Relaxed structures: Ti2Mo2C3

Biaxial strain was applied to Ti2Mo2C3 in the (001) plane. Positive strain is tensile. Indices refer to the conventional cell of the ordered crystal (C2/m). The atoms and the rest of the lattice relaxed, so that the only stress is the imposed one.

Ti2Mo2C3 (C2/m), relaxed in SG4 (VASP):
{"group": "C2/m", "cell": {"a": 9.984, "b": 3.023, "c": 5.234, "beta": 101.28}, "sites": [["C", "2a", 0, 0, 0], ["C", "4i", 0.2499, 0.5, 0.246], ["Mo", "4i", 0.1325, 0, 0.364], ["Ti", "4i", 0.1252, 0.5, 0.8767]]}

Ti2Mo2C3 (C2/m), relaxed in HSE06 (our DFT code):
{"group": "C2/m", "cell": {"a": 10.013, "b": 3.021, "c": 5.242, "beta": 101.62}, "sites": [["C", "2a", 0, 0, 0], ["C", "4i", 0.25, 0, 0.7548], ["Mo", "4i", 0.133, 0, 0.3625], ["Ti", "4i", 0.1254, 0.5, 0.8764]]}

Ti2Mo2C3 (C2/m), relaxed in AM05 (SIESTA):
{"group": "C2/m", "cell": {"a": 9.994, "b": 3.024, "c": 5.238, "beta": 101.26}, "sites": [["C", "2a", 0, 0, 0], ["C", "4i", 0.2499, 0, 0.7544], ["Mo", "4i", 0.1325, 0, 0.3647], ["Ti", "4i", 0.125, 0.5, 0.8766]]}

Ti2Mo2C3 (C2/m), +0.75% biaxial strain in the (001) plane, relaxed in r2SCAN (our DFT code):
{"group": "C2/m", "cell": {"a": 10.14, "b": 3.069, "c": 5.257, "beta": 101.64}, "sites": [["C", "2a", 0, 0, 0], ["C", "4i", 0.2498, 0.5, 0.2455], ["Mo", "4i", 0.1339, 0, 0.362], ["Ti", "4i", 0.125, 0.5, 0.8761]]}

Ti2Mo2C3 (C2/m), +0.75% biaxial strain in the (001) plane, relaxed in PBEsol (our DFT code):
{"group": "C2/m", "cell": {"a": 10.061, "b": 3.047, "c": 5.22, "beta": 101.42}, "sites": [["C", "2a", 0, 0, 0], ["C", "4i", 0.25, 0, 0.7544], ["Mo", "4i", 0.1336, 0, 0.363], ["Ti", "4i", 0.125, 0.5, 0.8763]]}

Ti2Mo2C3 (C2/m), +1.5% biaxial strain in the (001) plane, relaxed in r2SCAN (our DFT code):
{"group": "C2/m", "cell": {"a": 10.215, "b": 3.092, "c": 5.241, "beta": 101.81}, "sites": [["C", "2a", 0, 0, 0], ["C", "4i", 0.2498, 0.5, 0.2452], ["Mo", "4i", 0.135, 0, 0.3609], ["Ti", "4i", 0.1247, 0.5, 0.8755]]}

Ti2Mo2C3 (C2/m), +1.5% biaxial strain in the (001) plane, relaxed in PBEsol (our DFT code):
{"group": "C2/m", "cell": {"a": 10.135, "b": 3.069, "c": 5.203, "beta": 101.55}, "sites": [["C", "2a", 0, 0, 0], ["C", "4i", 0.25, 0, 0.7547], ["Mo", "4i", 0.1346, 0, 0.3619], ["Ti", "4i", 0.1247, 0.5, 0.8756]]}

Ti2Mo2C3 (C2/m), +2.25% biaxial strain in the (001) plane, relaxed in r2SCAN (our DFT code):
{"group": "C2/m", "cell": {"a": 10.291, "b": 3.115, "c": 5.225, "beta": 101.99}, "sites": [["C", "2a", 0, 0, 0], ["C", "4i", 0.2498, 0.5, 0.245], ["Mo", "4i", 0.1361, 0, 0.3598], ["Ti", "4i", 0.1245, 0.5, 0.8748]]}

Ti2Mo2C3 (C2/m), +2.25% biaxial strain in the (001) plane, relaxed in PBEsol (our DFT code):
{"group": "C2/m", "cell": {"a": 10.21, "b": 3.092, "c": 5.187, "beta": 101.69}, "sites": [["C", "2a", 0, 0, 0], ["C", "4i", 0.25, 0, 0.755], ["Mo", "4i", 0.1358, 0, 0.3608], ["Ti", "4i", 0.1245, 0.5, 0.8749]]}

Ti2Mo2C3 (C2/m), +2.25% biaxial strain in the (001) plane, relaxed in SG4 (VASP):
{"group": "C2/m", "cell": {"a": 10.208, "b": 3.091, "c": 5.184, "beta": 101.67}, "sites": [["C", "2a", 0, 0, 0], ["C", "4i", 0.2499, 0.5, 0.2451], ["Mo", "4i", 0.1356, 0, 0.3609], ["Ti", "4i", 0.1244, 0.5, 0.8746]]}

Ti2Mo2C3 (C2/m), +2.25% biaxial strain in the (001) plane, relaxed in HSE06 (our DFT code):
{"group": "C2/m", "cell": {"a": 10.238, "b": 3.09, "c": 5.196, "beta": 102.09}, "sites": [["C", "2a", 0, 0, 0], ["C", "4i", 0.2499, 0.5, 0.2443], ["Mo", "4i", 0.136, 0, 0.3598], ["Ti", "4i", 0.125, 0.5, 0.8747]]}

Ti2Mo2C3 (C2/m), +2.25% biaxial strain in the (001) plane, relaxed in AM05 (SIESTA):
{"group": "C2/m", "cell": {"a": 10.219, "b": 3.092, "c": 5.189, "beta": 101.66}, "sites": [["C", "2a", 0, 0, 0], ["C", "4i", 0.25, 0, 0.7553], ["Mo", "4i", 0.1356, 0, 0.3616], ["Ti", "4i", 0.1243, 0.5, 0.8745]]}

Ti2Mo2C3 (C2/m), +2.25% biaxial strain in the (001) plane, other dimensions held, relaxed in r2SCAN (our DFT code):
{"group": "C2/m", "cell": {"a": 10.291, "b": 3.115, "c": 5.277, "beta": 101.71}, "sites": [["C", "2a", 0, 0, 0], ["C", "4i", 0.2499, 0, 0.7539], ["Mo", "4i", 0.1362, 0, 0.3596], ["Ti", "4i", 0.1249, 0.5, 0.877]]}

Ti2Mo2C3 (C2/m), +2.25% biaxial strain in the (001) plane, other dimensions held, relaxed in PBEsol (our DFT code):
{"group": "C2/m", "cell": {"a": 10.21, "b": 3.092, "c": 5.241, "beta": 101.53}, "sites": [["C", "2a", 0, 0, 0], ["C", "4i", 0.2496, 0, 0.7539], ["Mo", "4i", 0.1359, 0, 0.3604], ["Ti", "4i", 0.1249, 0.5, 0.877]]}
